Relaxed structures: BeCd3Te4

In BeCd3Te4, one Be atom in 4 was replaced by Ag or Au. All runs used one cell of 32 atoms, in which the atoms and the lattice relaxed.

Ag substituting for Be in BeCd3Te4 (P-43m), 1 in 4, relaxed in r2SCAN (VASP):
{"group": "I-43m", "cell": {"a": 12.737}, "sites": [["Ag", "2a", 0, 0, 0], ["Be", "6b", 0, 0, 0.5], ["Cd", "24g", 0.0016, 0.2536, 0.2536], ["Te", "8c", 0.1257, 0.1257, 0.1257], ["Te", "24g", 0.112, 0.112, 0.6155]]}

Ag substituting for Be in BeCd3Te4 (P-43m), 1 in 4, relaxed in PBEsol (VASP):
{"group": "I-43m", "cell": {"a": 12.607}, "sites": [["Ag", "2a", 0, 0, 0], ["Be", "6b", 0, 0, 0.5], ["Cd", "24g", 0.002, 0.2537, 0.2537], ["Te", "8c", 0.1249, 0.1249, 0.1249], ["Te", "24g", 0.1118, 0.1118, 0.6157]]}

Au substituting for Be in BeCd3Te4 (P-43m), 1 in 4, relaxed in r2SCAN (VASP):
{"group": "I-43m", "cell": {"a": 12.726}, "sites": [["Au", "2a", 0, 0, 0], ["Be", "6b", 0, 0, 0.5], ["Cd", "24g", 0.0013, 0.2532, 0.2532], ["Te", "8c", 0.1239, 0.1239, 0.1239], ["Te", "24g", 0.1122, 0.1122, 0.6154]]}

Au substituting for Be in BeCd3Te4 (P-43m), 1 in 4, relaxed in PBEsol (VASP):
{"group": "I-43m", "cell": {"a": 12.601}, "sites": [["Au", "2a", 0, 0, 0], ["Be", "6b", 0, 0, 0.5], ["Cd", "24g", 0.0017, 0.2534, 0.2534], ["Te", "8c", 0.1237, 0.1237, 0.1237], ["Te", "24g", 0.112, 0.112, 0.6157]]}
